Relaxed structures: amorphous Sn56In27Si12Hf5 oxide

A learned potential made each cell by melting and quenching, and DFT then relaxed it at 0 K.

A cell of the glass, with its volume free (Hf2In10O67Si4Sn20), relaxed in r2SCAN+rVV10:
103
Lattice="10.9296 0 0 0 10.9296 0 0 0 10.9296" pbc="T T T"
Sn 5.622 0.171 0
O 7.124 6.616 0.01
O 7.484 0.819 0.139
O 1.326 6.11 0.149
Sn 5.181 7.256 0.133
O 3.026 2.198 0.21
O 5.639 2.324 0.961
O 9.15 2.388 1.145
O 9.884 10.185 1.135
Sn 8.543 5.727 1.219
Sn 4.062 3.49 1.251
O 1.765 9.102 1.385
O 4.491 10.653 1.503
O 7.359 4.137 1.615
Si 0.952 5.395 1.553
O 9.209 7.56 1.635
O 10.372 4.755 1.745
O 2.041 4.219 1.906
O 4.578 7.741 1.963
In 0.9 10.8 1.988
O 4.777 4.87 2.46
O 0.776 1.842 2.714
O 1.267 6.527 2.657
O 7.251 6.302 2.842
O 7.215 9.352 2.82
Sn 9.902 2.847 2.881
Sn 5.294 9.551 2.92
O 3.697 2.481 3.071
In 3.633 6.438 3.411
Sn 6.45 4.6 3.522
Sn 8.285 7.865 3.551
Sn 1.963 3.225 3.762
O 9.373 1.255 4.079
O 9.54 6.238 4.135
O 9.98 8.865 4.08
O 1.269 10.267 4.109
O 3.92 10.782 4.068
O 8.27 3.647 4.151
Sn 0.309 7.32 4.205
O 6.261 0.701 4.262
O 0.068 3.691 4.352
O 4.649 8.395 4.492
O 2.227 7.643 4.63
Sn 4.52 1.64 4.741
O 2.618 4.955 4.676
O 5.276 5.796 4.662
Sn 7.673 1.807 5.021
O 5.803 3.22 5.032
Sn 2.881 9.433 5.001
In 10.434 10.626 5.134
O 2.583 2.135 5.406
O 7.544 7.915 5.47
In 9.904 4.829 5.715
O 0.399 6.453 6.028
Sn 5.7 7.142 5.963
O 8.689 10.881 6.238
Sn 2.262 5.619 6.581
O 0.871 0.285 6.769
O 3.792 6.967 6.842
O 4.799 1.452 6.886
O 7.627 2.53 6.882
O 0.87 4.142 6.977
O 6.555 5.61 7.041
O 5.598 8.854 7.015
O 10.892 8.937 6.983
O 2.686 9.448 7.006
Hf 1.492 2.236 7.122
In 7.68 9.217 7.158
In 5.585 3.706 7.351
O 10.365 2.251 7.49
Si 1.152 9.843 7.632
O 3.467 4.222 7.692
O 9.3 5.346 7.67
Sn 8.705 1.133 7.936
O 6.881 0.068 7.997
In 10.439 7.183 8.048
Si 5.35 0.623 8.184
Sn 4.102 8.43 8.31
O 1.569 6.456 8.382
O 8.297 7.761 8.528
O 2.223 1.524 8.769
In 10.183 3.907 8.936
Sn 7.34 5.948 8.921
O 4.51 10.358 8.971
O 5.463 7.041 9.077
O 1.415 9.66 9.186
O 9.323 10.586 9.197
O 6.543 4.088 9.261
O 5.522 1.646 9.44
O 8.858 2.335 9.572
In 2.654 5.138 9.578
O 1.109 3.576 9.893
O 10.408 7.841 10.058
O 3.322 7.897 10.113
Si 1.744 2.061 10.219
O 8.853 4.946 10.259
Sn 1.346 8.223 10.645
Sn 9.537 0.784 10.89
O 0.632 1.109 10.915
Hf 7.262 2.941 10.884
O 4.187 5.173 10.913
In 8.586 8.753 10.852
O 6.396 9.153 10.862

A cell of the glass, with its volume free (Hf2In10O67Si4Sn20), relaxed in r2SCAN+rVV10:
103
Lattice="10.9616 0 0 0 10.9616 0 0 0 10.9616" pbc="T T T"
O 6.292 3.16 0.137
Sn 1.428 6.978 0.235
O 5.641 7.858 0.581
O 2.691 1.003 0.717
Sn 9.51 1.858 0.68
O 10.915 0.4 0.823
O 9.032 3.861 0.852
In 5.008 9.952 0.899
In 4.358 2.333 1.024
O 1.41 8.765 1.028
Hf 4.71 5.992 1.064
Sn 7.699 7.776 1.436
O 6.807 5.79 1.542
O 7.109 9.655 1.56
In 10.87 4.508 1.768
O 4.37 4.241 1.957
Sn 1.416 1.405 2.201
O 8.278 1.472 2.234
O 1.764 3.547 2.158
O 0.892 6.31 2.266
O 3.662 7.048 2.324
O 10.588 2.356 2.427
O 5.647 0.683 2.478
O 9.22 7.005 2.552
O 3.838 9.696 2.711
O 3.366 1.895 3.107
Sn 7.42 10.903 3.173
In 7.898 5.368 3.323
Si 3.35 8.251 3.338
O 0.855 0.048 3.451
Sn 3.123 3.952 3.588
O 9.792 4.537 3.643
Sn 0.026 7.174 3.834
O 1.79 8.383 3.814
O 6.718 7.09 3.881
O 8.499 9.456 3.902
Sn 4.401 0.352 3.989
Sn 9.251 2.554 3.971
O 7.325 3.499 4.066
O 4.84 4.735 4.553
O 2.451 5.618 4.569
O 4.178 8.082 4.728
O 8.426 0.929 4.816
O 5.868 10.31 4.929
Sn 1.296 9.994 5.047
O 10.551 8.719 5.103
O 2.942 0.206 5.345
O 5.059 1.843 5.289
O 10.73 2.531 5.395
O 2.443 3.212 5.434
O 8.424 6.191 5.534
Si 7.076 7.163 5.451
Sn 6.005 3.539 5.632
Sn 4.123 6.36 5.63
O 0.323 6.362 5.732
Hf 8.964 10.039 5.747
O 10.826 0.068 6.106
O 7.37 8.565 6.228
Sn 1.496 4.781 6.378
O 6.026 6.259 6.371
Sn 3.491 1.832 6.62
O 7.752 3.416 6.632
Si 0.1 1.587 6.666
O 1.836 8.986 6.714
Sn 5.901 9.966 6.958
O 7.622 0.099 7.156
O 4.574 3.54 7.187
O 10.606 4.361 7.188
Sn 8.811 5.117 7.15
O 3.028 6.013 7.227
In 0.214 7.837 7.307
O 1.595 1.661 7.391
O 4.318 0.213 7.648
O 4.641 8.416 7.578
O 9.655 9.266 7.663
O 10.047 1.758 7.937
Sn 8.113 1.886 7.999
O 9.497 6.683 8.207
In 2.919 9.641 8.348
O 1.793 4.141 8.388
O 6.281 2.064 8.649
In 3.775 4.675 8.891
O 6.816 9.025 8.915
O 8.581 4.13 8.956
Sn 8.688 8.326 9.131
In 10.817 4.272 9.286
O 1.474 10.818 9.308
O 1.016 8.057 9.385
Sn 5.313 7.821 9.459
In 1.922 1.83 9.787
O 5.49 5.796 9.753
O 3.619 2.97 10.07
O 3.961 9.158 10.124
O 8.141 1.384 10.165
Si 6.501 1.798 10.231
O 0.147 2.662 10.523
O 8.04 6.98 10.537
Sn 0.417 9.794 10.634
In 7.57 4.85 10.684
O 3.151 6.102 10.692
O 9.489 9.217 10.685
O 5.455 0.737 10.822
O 0.102 5.574 10.837

A cell of the glass, with its volume free (HfIn10O67Si5Sn20), relaxed in r2SCAN+rVV10:
103
Lattice="10.9193 0 0 0 10.9193 0 0 0 10.9193" pbc="T T T"
O 7.857 6.579 0.033
O 5.906 0.145 0.131
Sn 7.944 10.761 0.167
O 9.198 1.295 0.498
O 5.891 8.359 0.459
O 4.771 5.21 0.569
O 7.576 3.903 0.667
Sn 0.763 4.249 0.823
O 9.846 5.222 0.76
Sn 9.735 7.41 0.792
O 2.593 3.19 0.906
O 9.447 9.429 0.922
O 3.641 10.244 1.078
O 0.835 0.006 1.434
Sn 1.945 9.198 1.442
Sn 5.541 3.634 1.489
O 3.231 7.298 1.571
O 0.633 7.612 1.646
In 5.247 6.869 1.737
Sn 5.37 9.938 1.956
In 8.725 2.715 2.147
O 7.316 10.325 2.083
O 10.782 2.807 2.153
O 6.711 2.316 2.581
O 1.31 4.937 2.598
O 6.146 5.215 2.671
O 9.053 7.517 2.708
Sn 9.031 9.556 2.902
Sn 2.053 6.748 3.068
Sn 0.379 1.047 3.17
O 4.4 3.192 3.226
O 5.468 8.375 3.198
O 9.199 0.789 3.266
O 2.302 8.767 3.414
O 2.14 1.75 3.616
O 8.522 4.454 3.59
O 4.887 0.191 3.673
Sn 2.474 3.668 3.754
O 10.83 9.935 3.829
Si 7.064 5.104 3.997
In 9.585 6.218 4.313
Sn 5.812 2.163 4.372
O 3.062 5.567 4.394
O 7.346 6.594 4.481
O 0.613 6.924 4.615
O 8.155 9.514 4.736
O 6.242 4.226 5.126
In 6.422 8.337 5.053
Sn 1.178 8.935 5.104
Si 4.046 10.843 5.108
O 10.697 1.424 5.29
O 2.478 10.533 5.344
Sn 8.992 0.36 5.376
O 1.249 4.018 5.355
O 7.412 1.642 5.476
O 4.482 1.43 5.72
O 4.902 9.646 5.882
O 2.577 7.707 5.959
O 9.035 6.061 6.223
Hf 2.022 5.711 6.401
O 5.377 7.047 6.371
O 10.746 9.592 6.49
Sn 0.343 2.763 6.808
O 3.739 4.608 6.87
O 9.364 3.494 6.958
Sn 5.686 5.159 7.004
O 2.086 1.791 7.065
Sn 3.992 8.312 7.249
O 8.437 10.891 7.25
In 3.969 2.469 7.532
O 0.471 6.961 7.535
In 7.907 2.211 7.648
In 1.159 10.905 7.616
O 6.03 3.293 7.665
O 0.802 4.544 7.738
Sn 9.884 5.454 7.82
O 8.005 7.686 7.928
O 2.742 9.679 8.005
Sn 9.282 9.231 8.121
O 10.623 1.407 8.231
O 2.985 6.731 8.34
O 4.762 0.916 8.814
O 5.107 8.824 8.828
O 5.734 5.959 8.91
O 10.83 9.885 9.213
O 3.162 3.38 9.255
O 8.729 4.676 9.257
Sn 1.258 7.347 9.368
O 7.331 1.479 9.499
Sn 6.676 7.754 9.531
O 7.896 9.455 9.657
In 3.718 5.322 9.765
O 10.212 7.286 9.788
In 3.716 10.184 9.819
O 2.263 0.924 10.025
Si 5.785 1.406 9.969
O 0.679 2.88 10.268
In 0.034 0.786 10.378
Si 2.337 2.519 10.357
O 2.126 8.791 10.405
O 1.664 5.662 10.491
O 5.132 2.586 10.816
Si 8.418 5.024 10.792

A cell of the glass, with its volume free (Hf2In8O64Si4Sn20), relaxed in r2SCAN+rVV10:
98
Lattice="10.8046 0 0 0 10.8046 0 0 0 10.8046" pbc="T T T"
O 0.882 10.779 0.243
Sn 9.813 1.102 0.261
O 4.732 6.875 0.318
O 7.79 0.774 0.4
O 9.835 5.185 0.374
Sn 4.184 3.247 0.585
O 6.51 5.02 0.576
O 0.474 2.346 1.08
In 9.237 8.792 1.208
Sn 2.072 1.068 1.434
O 5.622 1.37 1.378
Si 5.401 5.859 1.397
O 0.183 7.645 1.41
O 8.783 2.865 1.526
O 5.666 9.007 1.483
O 3.47 10.314 1.464
O 1.364 5.197 1.64
Sn 10.418 4.013 1.941
O 4.386 4.728 1.962
O 9.661 0.067 2.084
O 3.228 2.567 2.232
Sn 7.388 1.964 2.571
O 6.024 6.621 2.666
Si 6.368 8.179 2.723
Sn 5.067 10.658 2.738
O 7.985 8.412 2.803
Sn 1.03 6.696 3.04
O 7.015 0.151 3.226
O 1.516 0.459 3.294
O 9.994 5.581 3.259
O 6.259 3.322 3.414
O 0.063 2.905 3.56
O 2.799 7.222 3.742
Sn 10.407 0.849 3.812
Sn 4.341 3.32 3.85
O 5.72 8.964 4.013
O 4.448 1.127 4.164
O 8.6 1.869 4.389
O 10.786 7.797 4.374
In 7.798 9.521 4.732
O 4.599 5.037 4.938
O 1.287 5.437 4.899
O 9.843 10.111 5.034
O 2.703 3.048 5.058
Sn 9.525 6.364 5.149
O 7.659 7.053 5.115
In 2.646 0.946 5.189
Sn 0.653 3.605 5.306
Sn 3.018 6.259 5.544
O 0.549 1.443 5.588
O 2.281 9.872 5.849
Si 7.993 1.788 5.936
O 9.674 4.585 5.991
In 6.142 6.022 5.996
Sn 0.485 8.909 6.029
O 7.362 0.268 6.087
O 4.569 7.417 6.242
O 6.889 2.919 6.33
O 9.865 7.692 6.75
O 1.952 7.614 6.836
O 9.193 1.994 7.004
Sn 3.52 8.869 7.238
O 4.613 10.534 7.152
O 0.742 3.432 7.293
O 3.122 5.234 7.39
Sn 0.162 1.231 7.605
O 7.456 8.578 7.698
O 2.154 1.55 7.752
O 0.218 10.011 7.827
In 6.53 10.302 7.882
O 4.397 2.754 8.026
O 6.067 5.226 7.958
In 9.832 4.143 8.217
Sn 6.358 3.186 8.261
Hf 2.493 3.649 8.415
O 8.81 5.985 8.504
Sn 9.031 7.979 8.682
In 3.794 0.86 8.808
O 6.892 1.245 8.853
In 4.437 6.087 8.935
O 4.614 8.12 8.856
O 2.794 9.794 9.113
O 10.332 1.955 9.344
O 8.057 3.697 9.29
O 0.124 7.535 9.304
O 0.964 4.768 9.365
Sn 0.936 9.304 9.748
O 3.542 4.565 10.016
O 9.627 9.693 10.101
O 5.302 10.63 10.073
O 5.769 2.706 10.288
Sn 8.068 5.48 10.313
Si 6.34 1.113 10.527
O 2.95 1.926 10.476
O 8.147 7.506 10.58
Sn 0.857 6.238 10.719
O 2.288 7.853 10.674
Hf 4.125 8.824 10.78

A cell of the glass, with its volume free (Hf2In10O65Si4Sn19), relaxed in r2SCAN+rVV10:
100
Lattice="10.8204 0 0 0 10.8204 0 0 0 10.8204" pbc="T T T"
O 2.04 3.068 0
Sn 9.903 0.532 0.092
O 7.144 7.556 0.091
O 7.878 0.62 0.202
O 5.057 3.971 0.16
O 10.765 9.563 0.246
O 2.604 5.952 0.438
O 5.105 1.494 0.767
Si 2.424 7.627 0.841
O 7.797 3.094 0.943
O 4.972 6.329 0.912
O 0.182 4.834 0.983
Sn 4.195 10.418 1.167
Si 6.369 6.962 1.349
O 3.476 8.569 1.577
Sn 6.887 1.442 1.723
In 9.096 4.807 1.722
Sn 10.044 8.226 1.74
O 8.47 9.356 1.682
Sn 1.885 4.419 1.837
O 1.1 7.451 1.818
O 10.227 1.074 1.965
O 7.068 5.529 1.984
O 6.021 10.382 1.991
Sn 5.338 4.36 2.171
O 3.562 3.507 2.404
O 6.353 7.807 2.727
O 1.185 2.765 2.929
O 9.15 6.598 2.855
O 3.603 0.232 3.009
Si 10.535 2.094 3.126
O 6.122 2.75 3.116
O 9.446 3.341 3.306
Sn 7.294 9.6 3.274
O 7.82 0.759 3.469
O 2.185 5.649 3.452
O 10.768 9.038 3.549
O 5.346 5.531 3.844
In 2.977 2.01 3.888
In 1.331 7.477 4.01
Hf 7.355 6.47 4.071
O 8.081 8.321 4.632
O 10.417 1.571 4.705
In 6.386 1.437 4.86
O 5.997 9.984 4.872
In 3.835 10.073 4.946
In 3.606 5.38 5.021
O 2.076 0.467 5.133
O 3.009 8.168 5.076
O 7.898 4.815 5.174
Hf 9.257 3.233 5.427
O 2.871 3.468 5.378
O 10.7 7.181 5.533
In 9.894 9.096 5.473
O 4.505 1.403 5.633
O 10.742 4.298 5.898
O 6.451 7.012 5.996
O 7.62 2.263 6.272
O 8.331 10.29 6.309
Sn 0.744 1.01 6.436
O 5.18 4.341 6.449
O 2.269 6.007 6.584
Sn 6.73 9.018 6.69
Sn 6.872 5.256 6.948
Sn 3.857 2.872 7.028
Sn 0.212 5.88 7.001
O 4.696 9.259 7.016
O 0.189 10.014 7.022
O 10.001 2.026 7.285
In 3.022 7.815 7.255
O 1.921 2.172 7.612
O 8.812 5.724 7.623
Sn 8.232 0.963 7.801
O 2.489 9.681 8.143
O 6.528 10.655 8.153
O 0.324 7.462 8.34
O 7.603 8.22 8.397
O 4.502 1.573 8.476
O 0.54 4.691 8.711
Sn 4.323 10.39 8.737
O 3.659 3.956 8.812
O 4.118 7.14 8.83
O 7.618 2.6 8.938
O 6.444 5.537 8.897
Sn 0.673 9.464 9.07
O 9.158 10.467 9.121
Sn 0.787 2.752 9.208
Sn 8.214 6.578 9.403
O 0.648 0.732 9.553
Sn 4.553 5.55 9.784
In 0.638 6.199 10.143
In 7.298 9.62 10.062
Si 8.349 3.227 10.208
O 1.866 8.102 10.23
Sn 3.895 2.397 10.287
O 9.872 2.563 10.299
O 8.639 4.824 10.322
O 5.22 9.583 10.322
O 3.164 0.386 10.41
O 9.693 7.138 10.743

A cell of the glass, with its volume free (Hf2In10O67Si4Sn20), relaxed in r2SCAN+rVV10:
103
Lattice="10.9882 0 0 0 10.9882 0 0 0 10.9882" pbc="T T T"
O 3.224 7.726 0.149
O 0.068 6.623 0.359
Sn 10.379 10.705 0.534
O 2.965 4.996 0.595
O 8.065 2.999 0.831
In 5.069 4.438 0.969
O 8.39 10.923 1.037
In 1.146 2.167 1.104
Sn 1.896 6.638 1.195
Sn 9.358 7.51 1.189
O 1.448 10.723 1.244
Sn 3.363 9.672 1.305
O 3.995 0.656 1.413
Sn 6.976 1.435 1.629
O 10.915 3.724 1.936
O 10.371 9.074 1.875
O 8.472 5.94 1.982
O 5.499 2.718 2.096
O 1.997 8.333 2.292
O 5.299 5.971 2.376
O 7.65 8.348 2.472
O 4.666 8.7 2.512
O 10.619 0.621 2.633
In 8.921 3.944 2.581
O 6.375 10.794 2.612
O 2.212 2.65 2.839
O 1.916 5.707 3.036
Sn 0.938 9.903 3.031
O 8.357 1.931 3.186
Si 7.34 9.724 3.347
In 3.98 1.639 3.383
Sn 7.02 6.467 3.416
Sn 0.956 4.046 3.611
O 2.903 10.585 3.595
Si 9.441 0.856 3.745
O 7.184 4.434 3.806
In 3.797 6.03 3.911
O 8.654 10.445 4.009
Sn 4.157 9.193 4.348
O 10.033 4.284 4.37
O 4.309 4.031 4.565
O 6.452 9.177 4.623
O 5.676 1.535 4.781
O 8.341 6.796 4.82
O 0.422 9.653 4.843
O 5.543 6.747 4.929
O 3.011 7.716 4.974
O 10.286 1.425 5.054
Sn 6.328 3.403 5.274
O 3.153 1.644 5.557
O 1.262 3.822 5.57
O 0.236 6.846 5.745
Sn 9.972 3.353 6.124
O 8.006 2.75 6.206
Sn 3.159 3.571 6.224
O 4.565 9.922 6.15
Sn 0.207 10.895 6.309
Hf 9.448 6.738 6.416
Si 5.266 6.297 6.489
Sn 4.733 0.908 6.619
O 3.73 5.678 6.572
Sn 6.575 9.24 6.636
O 6.378 5.14 6.811
In 1.85 7.399 6.829
O 5.128 2.94 7.024
O 9.443 10.683 7.11
O 6.584 0.16 7.224
O 8.258 8.373 7.17
O 9.832 4.94 7.348
O 5.531 7.628 7.416
O 0.565 9.162 7.462
O 1.462 0.713 7.586
O 10.184 2.25 7.738
In 8.257 1.307 7.904
O 2.488 3.379 8.061
O 3.075 8.474 8.151
O 4.026 0.635 8.447
O 9.957 7.181 8.494
Hf 9.731 9.185 8.578
In 5.823 4.144 8.667
O 1.604 6.129 8.695
In 2.115 10.171 8.859
In 0.805 2.157 8.993
O 7.568 2.95 9.144
O 4.447 5.785 9.226
Sn 10.732 5.548 9.292
O 8.402 10.665 9.283
Sn 4.36 7.804 9.461
Sn 2.767 4.641 9.569
O 0.194 9.858 9.895
O 4.474 3.238 10.146
O 0.852 4.011 10.061
O 6.066 8.505 10.077
O 9.203 4.861 10.302
O 3.662 10.056 10.341
Sn 4.204 1.155 10.388
O 2.267 1.661 10.409
Si 7.967 3.882 10.444
O 6.634 4.835 10.587
O 8.783 8.552 10.607
Sn 7.218 9.945 10.667
O 6.191 0.737 10.793
O 10.593 1.545 10.78
